Relaxed structures: Pbcn W2C(111) on Pnma Sr3GeO(010)

2 cells of W2C(111) on 2 of Sr3GeO(010), with [10-1] along [001]; the film is strained by +4.3% and −0.8% in the plane and −1.2% along its normal. The learned potential PET-MAD placed the film on the substrate, for up to three pairs of terminations. DFT then relaxed up to 6 Å on each side of the interface, with the rest of the substrate held and the rest of the film rigid, and the same atoms of each slab alone.

The interface (32 C, 20 Ge, 20 O, 60 Sr and 64 W atoms), relaxed in r2SCAN+rVV10:
196
Lattice="0 7.1282 0 -14.2332 0 0 0 0 51.2" pbc="T T F"
O -10.594 3.915 6.814
O -3.478 3.915 6.814
Sr -8.723 5 7.012
Sr -1.606 5 7.012
Sr -12.192 5.384 7.055
Sr -5.075 5.384 7.055
Sr -10.766 2.792 8.841
Sr -3.65 2.792 8.841
Sr -7.215 0.613 9.117
Sr -0.098 0.613 9.117
Ge -10.378 6.902 9.128
Ge -3.261 6.902 9.128
Ge -13.991 3.669 9.168
Ge -6.874 3.669 9.168
Sr -12.227 5.509 11.249
Sr -5.11 5.509 11.249
Sr -8.697 5.107 11.264
Sr -1.58 5.107 11.264
O -14.206 0.052 11.585
O -7.09 0.052 11.585
O -10.655 3.509 11.657
O -3.538 3.509 11.657
Sr -9.104 1.579 11.943
Sr -1.987 1.579 11.943
Sr -12.627 1.997 11.947
Sr -5.511 1.997 11.947
Ge -10.792 0.027 14.141
Ge -3.675 0.027 14.141
Ge -7.234 3.537 14.141
Ge -0.117 3.537 14.141
Sr -10.63 3.969 14.141
Sr -3.513 3.969 14.141
Sr -14.188 6.723 14.141
Sr -7.072 6.723 14.141
Sr -9.067 1.61 16.364
Sr -1.95 1.61 16.364
Sr -12.625 1.954 16.364
Sr -5.508 1.954 16.364
O -7.117 0 16.659
O 0 0 16.659
O -10.675 3.564 16.659
O -3.558 3.564 16.659
Sr -8.725 5.174 16.953
Sr -1.608 5.174 16.953
Sr -12.283 5.518 16.953
Sr -5.166 5.518 16.953
Sr -7.162 0.405 19.176
Sr -0.045 0.405 19.176
Sr -10.72 3.159 19.176
Sr -3.603 3.159 19.176
Ge -14.116 3.591 19.176
Ge -6.999 3.591 19.176
Ge -10.558 7.101 19.176
Ge -3.441 7.101 19.176
Sr -8.725 5.174 21.398
Sr -1.608 5.174 21.398
Sr -12.283 5.518 21.398
Sr -5.166 5.518 21.398
O -7.117 0 21.693
O 0 0 21.693
O -10.675 3.564 21.693
O -3.558 3.564 21.693
Sr -9.067 1.61 21.987
Sr -1.95 1.61 21.987
Sr -12.625 1.954 21.987
Sr -5.508 1.954 21.987
Ge -10.792 0.027 24.21
Ge -3.675 0.027 24.21
Ge -7.234 3.537 24.21
Ge -0.117 3.537 24.21
Sr -10.63 3.969 24.21
Sr -3.513 3.969 24.21
Sr -14.188 6.723 24.21
Sr -7.072 6.723 24.21
Sr -8.958 1.769 26.338
Sr -5.37 1.807 26.338
Sr -12.595 1.92 26.632
O -14.223 7.112 26.581
Sr -1.768 1.704 26.735
O -3.563 3.586 26.678
O -7.18 7.118 26.684
O -10.679 3.565 26.777
Sr -5.322 5.415 26.825
Sr -8.954 5.332 26.973
Sr -1.681 5.358 27.02
Sr -12.445 5.528 27.322
Ge -7.094 3.396 28.578
Ge -3.768 0.014 28.985
Sr -3.971 3.312 29.106
Sr -7.173 0.368 29.168
Ge -14.113 3.62 29.189
Sr -10.227 2.993 29.442
Ge -10.508 6.953 29.548
Sr -1.988 5.157 30.971
Sr -13.91 1.209 31.134
Sr -6.931 4.436 31.387
O -4.157 3.972 31.462
O -9.359 3.664 31.649
Sr -11.708 4.959 31.745
Sr -4.418 1.349 31.878
W -11.27 0.836 33.416
W -9.323 3.21 33.437
W -4.192 4.301 33.391
C -9.146 1.133 33.511
C -5.793 2.921 33.54
C -2.035 4.696 33.541
C -12.829 6.558 33.474
W -2.079 6.8 33.776
W -1.868 2.66 34.086
W -8.997 6.245 34.062
C -14 2.904 34.208
W -14.199 5.044 34.243
C -6.901 6.461 34.192
C -3.419 1.089 34.307
W -7.17 1.469 34.258
C -10.512 4.643 34.258
W -13.97 0.819 34.638
W -6.895 4.355 34.652
W -11.971 3.071 34.754
W -4.892 6.613 34.793
W -4.574 2.47 35.325
W -11.669 6.044 35.306
W -9.797 1.237 35.658
W -2.65 4.853 35.65
W -2.385 0.68 36.203
W -9.499 4.253 36.153
W -0.416 3.014 36.402
W -7.524 6.59 36.385
C -0.261 0.906 36.614
C -10.966 2.722 36.583
C -7.386 4.478 36.622
C -3.861 6.287 36.598
W -7.275 2.346 36.835
W -0.136 5.908 36.824
W -12.41 1.222 37.145
W -5.288 4.796 37.14
C -5.197 2.674 37.342
C -12.297 6.22 37.328
C -8.734 0.85 37.405
C -1.611 4.423 37.408
W -5.064 0.569 37.583
W -12.177 4.114 37.583
W -10.246 6.486 37.847
W -3.124 2.936 37.852
W -9.912 2.296 38.366
W -2.797 5.849 38.378
W -0.867 1.046 38.605
W -7.984 4.611 38.605
W -7.67 0.45 39.147
W -0.554 4.014 39.147
W -5.714 2.783 39.365
W -12.831 6.347 39.365
C -5.564 0.669 39.582
C -2.048 2.488 39.595
C -12.681 4.233 39.582
C -9.165 6.052 39.595
W -12.562 2.115 39.816
W -5.445 5.679 39.816
W -3.495 1.004 40.187
W -10.612 4.568 40.187
C -14.037 0.635 40.33
C -6.92 4.199 40.33
C -10.515 2.441 40.4
C -3.398 6.005 40.4
W -10.346 0.332 40.631
W -3.229 3.896 40.631
W -8.416 2.662 40.778
W -1.3 6.226 40.778
W -0.952 2.055 41.35
W -8.069 5.619 41.35
W -6.157 0.818 41.557
W -13.273 4.382 41.557
W -12.914 0.217 42.063
W -5.797 3.781 42.063
C -7.334 2.242 42.523
W -10.929 2.661 42.455
C -0.218 5.806 42.523
W -3.813 6.225 42.455
C -10.85 0.522 42.748
C -3.733 4.086 42.748
W -3.575 1.892 42.852
W -10.691 5.456 42.852
W -8.764 0.678 42.985
W -1.648 4.242 42.985
W -1.417 0.165 43.327
W -8.534 3.729 43.327
C -5.021 0.423 43.505
C -1.55 2.226 43.55
C -12.138 3.987 43.505
C -8.666 5.79 43.55
W -13.668 2.501 43.608
W -6.551 6.065 43.608
W -6.19 1.926 44.132
W -13.307 5.49 44.132
W -12.075 0.596 44.41
W -4.959 4.16 44.41

The strained slab of Pbcn W2C(111) alone (32 C and 64 W atoms), relaxed in r2SCAN+rVV10:
96
Lattice="0 7.1282 0 -14.2332 0 0 0 0 24" pbc="T T F"
C -9.119 1.112 6.505
C -2.002 4.676 6.505
W -11.273 0.759 6.615
C -5.731 2.936 6.617
W -4.156 4.323 6.616
C -12.848 6.5 6.617
W -9.241 3.202 6.804
W -2.124 6.766 6.804
W -1.844 2.669 7.151
W -8.96 6.233 7.151
C -3.411 1.093 7.288
W -7.078 1.474 7.327
C -13.978 2.908 7.288
C -10.527 4.657 7.288
W -14.195 5.038 7.327
C -6.862 6.472 7.288
W -13.974 0.817 7.682
W -6.857 4.381 7.681
W -11.958 3.088 7.864
W -4.841 6.652 7.864
W -4.508 2.478 8.371
W -11.625 6.042 8.371
W -9.706 1.323 8.697
W -2.59 4.887 8.697
W -2.355 0.664 9.243
W -9.471 4.229 9.243
W -0.424 3.009 9.464
W -7.541 6.573 9.464
C -0.234 0.909 9.674
C -10.963 2.72 9.662
C -7.351 4.473 9.674
C -3.847 6.284 9.662
W -7.232 2.351 9.903
W -0.115 5.915 9.903
W -12.388 1.223 10.237
W -5.272 4.787 10.237
C -5.169 2.669 10.396
C -12.286 6.233 10.396
C -8.709 0.87 10.478
C -1.592 4.435 10.478
W -5.035 0.57 10.659
W -12.151 4.134 10.659
W -3.11 2.947 10.925
W -10.227 6.511 10.925
W -9.906 2.301 11.444
W -2.789 5.865 11.444
W -0.846 1.055 11.674
W -7.962 4.619 11.674
W -7.649 0.458 12.217
W -0.533 4.022 12.217
W -5.693 2.791 12.435
W -12.81 6.355 12.435
C -5.543 0.677 12.652
C -2.027 2.496 12.665
C -12.66 4.241 12.652
C -9.143 6.06 12.665
W -12.54 2.124 12.886
W -5.424 5.688 12.886
W -3.474 1.012 13.257
W -10.59 4.576 13.257
C -14.016 0.643 13.4
C -6.899 4.207 13.4
C -10.494 2.449 13.469
C -3.377 6.013 13.469
W -10.325 0.34 13.7
W -3.208 3.905 13.7
W -8.395 2.671 13.848
W -1.278 6.235 13.848
W -0.931 2.063 14.42
W -8.048 5.627 14.42
W -6.136 0.826 14.626
W -13.252 4.39 14.626
W -12.892 0.225 15.132
W -5.776 3.789 15.132
W -10.908 2.669 15.524
W -3.792 6.233 15.524
C -7.313 2.25 15.592
C -0.196 5.814 15.592
C -10.829 0.53 15.817
C -3.712 4.095 15.817
W -3.554 1.9 15.922
W -10.67 5.464 15.922
W -8.743 0.686 16.054
W -1.626 4.25 16.054
W -1.396 0.174 16.397
W -8.513 3.738 16.397
C -5 0.431 16.574
C -1.529 2.234 16.619
C -12.117 3.995 16.574
C -8.645 5.798 16.619
W -13.647 2.509 16.678
W -6.53 6.073 16.678
W -6.169 1.934 17.202
W -13.285 5.498 17.202
W -12.054 0.604 17.48
W -4.938 4.168 17.48

The interface (32 C, 20 Ge, 20 O, 60 Sr and 64 W atoms), relaxed in r2SCAN+rVV10:
196
Lattice="0 7.1282 0 -14.2332 0 0 0 0 51.2" pbc="T T F"
O -10.594 3.915 6.871
O -3.478 3.915 6.871
Sr -8.723 5 7.069
Sr -1.606 5 7.069
Sr -12.192 5.384 7.112
Sr -5.075 5.384 7.112
Sr -10.766 2.792 8.899
Sr -3.65 2.792 8.899
Sr -7.215 0.613 9.174
Sr -0.098 0.613 9.174
Ge -13.991 3.669 9.225
Ge -6.874 3.669 9.225
Ge -10.378 6.902 9.185
Ge -3.261 6.902 9.185
Sr -8.697 5.107 11.321
Sr -1.58 5.107 11.321
Sr -12.227 5.509 11.307
Sr -5.11 5.509 11.307
O -14.206 0.052 11.643
O -7.09 0.052 11.643
O -10.655 3.509 11.715
O -3.538 3.509 11.715
Sr -9.104 1.579 12
Sr -1.987 1.579 12
Sr -12.627 1.997 12.005
Sr -5.511 1.997 12.005
Ge -10.792 0.027 14.199
Ge -3.675 0.027 14.199
Ge -7.234 3.537 14.199
Ge -0.117 3.537 14.199
Sr -10.63 3.969 14.199
Sr -3.513 3.969 14.199
Sr -14.188 6.723 14.199
Sr -7.072 6.723 14.199
Sr -9.067 1.61 16.421
Sr -1.95 1.61 16.421
Sr -12.625 1.954 16.421
Sr -5.508 1.954 16.421
O -7.117 0 16.716
O 0 0 16.716
O -10.675 3.564 16.716
O -3.558 3.564 16.716
Sr -8.725 5.174 17.011
Sr -1.608 5.174 17.011
Sr -12.283 5.518 17.011
Sr -5.166 5.518 17.011
Sr -7.162 0.405 19.233
Sr -0.045 0.405 19.233
Sr -10.72 3.159 19.233
Sr -3.603 3.159 19.233
Ge -14.116 3.591 19.233
Ge -6.999 3.591 19.233
Ge -10.558 7.101 19.233
Ge -3.441 7.101 19.233
Sr -8.725 5.174 21.456
Sr -1.608 5.174 21.456
Sr -12.283 5.518 21.456
Sr -5.166 5.518 21.456
O -7.117 0 21.75
O 0 0 21.75
O -10.675 3.564 21.75
O -3.558 3.564 21.75
Sr -9.067 1.61 22.045
Sr -1.95 1.61 22.045
Sr -12.625 1.954 22.045
Sr -5.508 1.954 22.045
Ge -10.792 0.027 24.267
Ge -3.675 0.027 24.267
Ge -7.234 3.537 24.267
Ge -0.117 3.537 24.267
Sr -10.63 3.969 24.267
Sr -3.513 3.969 24.267
Sr -14.188 6.723 24.267
Sr -7.072 6.723 24.267
Sr -1.827 1.753 26.337
Sr -12.5 1.811 26.411
Sr -5.582 2.045 26.477
O -7.084 7.102 26.637
Sr -8.957 1.629 26.745
O -3.573 3.532 26.775
O -10.707 3.559 26.792
O -0.085 7.063 26.772
Sr -12.389 5.417 26.91
Sr -1.773 5.181 27.038
Sr -8.733 5.26 27.091
Sr -5.24 5.648 27.381
Ge -0.052 3.283 28.679
Ge -6.755 3.629 29.127
Sr -0.043 0.271 29.226
Ge -10.765 7.096 29.169
Sr -11.235 3.34 29.292
Sr -3.544 2.586 29.559
Ge -2.998 6.69 30.556
Sr -8.238 1.656 30.84
Sr -8.671 5.322 30.969
O -10.035 3.27 31.343
Sr -0.849 4.229 31.353
O -3.049 3.276 31.819
Sr -5.086 4.641 31.98
Sr -12.047 0.724 32.076
W -3.006 0.02 33.046
W -10.223 3.542 33.208
W -2.752 2.798 33.649
C -7.656 6.663 33.743
C -4.298 1.348 33.88
C -0.632 3.137 33.863
W -9.786 6.44 33.924
C -11.388 4.976 33.961
W -7.85 1.581 34.103
W -0.693 5.211 34.219
W -0.555 1.095 34.392
W -7.638 4.616 34.379
W -12.806 3.378 34.589
W -5.688 6.922 34.608
C -12.686 1.246 34.679
C -5.554 4.787 34.673
C -9.122 3.063 34.842
C -2.035 6.65 34.793
W -5.451 2.701 35.011
W -12.592 6.289 35.067
W -10.639 1.504 35.186
W -3.517 5.06 35.176
W -3.198 0.901 35.824
W -10.249 4.495 35.883
W -1.343 3.178 36.043
W -8.393 6.78 36.062
W -8.108 2.613 36.619
W -1.009 6.205 36.646
W -13.255 1.425 36.783
W -6.103 4.967 36.787
C -9.594 1.105 37.008
C -5.992 2.845 37.016
C -2.486 4.659 36.998
C -13.113 6.425 37.04
W -5.874 0.732 37.272
W -12.998 4.293 37.294
W -3.942 3.184 37.596
W -11.056 6.771 37.627
C -3.814 1.061 37.817
C -0.238 2.808 37.804
C -10.94 4.642 37.839
C -7.329 6.356 37.825
W -10.785 2.511 38.037
W -3.678 6.058 38.024
W -1.723 1.31 38.263
W -8.831 4.877 38.275
W -8.533 0.671 38.806
W -1.417 4.235 38.806
W -6.608 2.99 39.043
W -13.725 6.554 39.043
W -13.399 2.373 39.572
W -6.282 5.937 39.572
W -4.324 1.183 39.827
W -11.441 4.747 39.827
C -0.67 0.858 40.019
C -11.307 2.619 40.012
C -7.787 4.422 40.019
C -4.191 6.184 40.012
W -11.21 0.495 40.262
W -4.094 4.059 40.262
W -9.25 2.955 40.623
W -2.133 6.519 40.623
C -9.156 0.827 40.824
C -5.516 2.559 40.827
C -2.039 4.392 40.824
C -12.633 6.123 40.827
W -1.858 2.278 41.011
W -8.974 5.842 41.011
W -7.06 1.051 41.199
W -14.176 4.615 41.199
W -13.836 0.405 41.786
W -6.72 3.969 41.786
W -11.929 2.752 41.982
W -4.812 6.316 41.982
W -4.407 2.245 42.667
W -11.524 5.809 42.667
C -5.999 0.641 42.913
W -9.622 0.978 42.858
C -13.116 4.205 42.913
W -2.505 4.542 42.858
W -2.298 0.339 43.243
C -2.42 2.469 43.196
W -9.415 3.903 43.243
C -9.537 6.033 43.196
W -0.36 2.608 43.396
W -7.477 6.172 43.396
W -7.215 2.092 43.757
W -0.098 5.656 43.757
C -10.772 2.332 43.95
C -3.656 5.896 43.95
C -0.282 0.575 43.976
W -12.409 0.928 43.953
C -7.399 4.139 43.976
W -5.292 4.492 43.953
W -4.952 0.207 44.505
W -12.068 3.771 44.505

The strained slab of Pbcn W2C(111) alone (32 C and 64 W atoms), relaxed in r2SCAN+rVV10:
96
Lattice="0 7.1282 0 -14.2332 0 0 0 0 25.6" pbc="T T F"
W -10.321 3.523 7.202
W -3.205 7.087 7.202
C -4.515 1.366 7.728
W -2.871 2.829 7.739
C -0.758 3.121 7.696
C -11.631 4.93 7.728
W -9.987 6.394 7.739
C -7.875 6.685 7.696
W -8.069 1.612 7.948
W -0.952 5.176 7.947
W -0.668 1.07 8.27
W -7.785 4.634 8.27
C -12.835 1.232 8.491
W -13.019 3.369 8.523
C -5.719 4.796 8.491
W -5.902 6.933 8.523
C -9.271 3.097 8.777
C -2.154 6.661 8.777
W -5.625 2.727 8.895
W -12.741 6.291 8.895
W -10.817 1.481 9.029
W -3.701 5.046 9.029
W -3.349 0.97 9.713
W -10.466 4.534 9.713
W -1.489 3.201 9.918
W -8.606 6.765 9.918
W -8.257 2.581 10.493
W -1.141 6.145 10.493
W -13.459 1.389 10.663
W -6.342 4.953 10.663
C -9.791 1.092 10.873
C -6.153 2.834 10.891
C -2.675 4.656 10.873
C -13.269 6.398 10.891
W -6.051 0.706 11.136
W -13.167 4.27 11.136
W -4.113 3.181 11.477
W -11.23 6.745 11.477
C -3.996 1.054 11.701
C -0.405 2.792 11.696
C -11.112 4.619 11.701
C -7.522 6.356 11.696
W -10.977 2.49 11.906
W -3.86 6.054 11.906
W -1.893 1.294 12.154
W -9.01 4.858 12.154
W -8.707 0.664 12.68
W -1.59 4.228 12.68
W -6.782 2.984 12.917
W -13.899 6.548 12.917
W -13.573 2.367 13.446
W -6.456 5.931 13.446
W -4.498 1.177 13.701
W -11.614 4.741 13.701
C -0.844 0.851 13.893
C -11.481 2.613 13.886
C -7.96 4.415 13.893
C -4.364 6.177 13.886
W -11.384 0.488 14.137
W -4.268 4.052 14.137
W -9.424 2.949 14.497
W -2.307 6.513 14.497
C -9.33 0.821 14.698
C -5.69 2.552 14.701
C -2.213 4.385 14.698
C -12.806 6.117 14.701
W -2.032 2.271 14.885
W -9.148 5.835 14.885
W -7.234 1.044 15.072
W -0.117 4.608 15.072
W -14.01 0.398 15.66
W -6.894 3.962 15.66
W -12.102 2.746 15.856
W -4.986 6.31 15.856
W -4.581 2.238 16.541
W -11.697 5.802 16.541
W -9.796 0.972 16.732
W -2.679 4.536 16.732
C -6.173 0.634 16.787
C -13.29 4.199 16.787
W -2.472 0.333 17.117
C -2.594 2.462 17.07
W -9.588 3.897 17.117
C -9.71 6.026 17.07
W -0.534 2.601 17.27
W -7.651 6.165 17.27
W -7.388 2.086 17.631
W -0.272 5.65 17.631
C -0.456 0.568 17.85
W -12.582 0.921 17.827
C -10.946 2.326 17.824
C -7.572 4.132 17.85
W -5.466 4.485 17.827
C -3.83 5.89 17.824
W -5.126 0.2 18.378
W -12.242 3.764 18.378
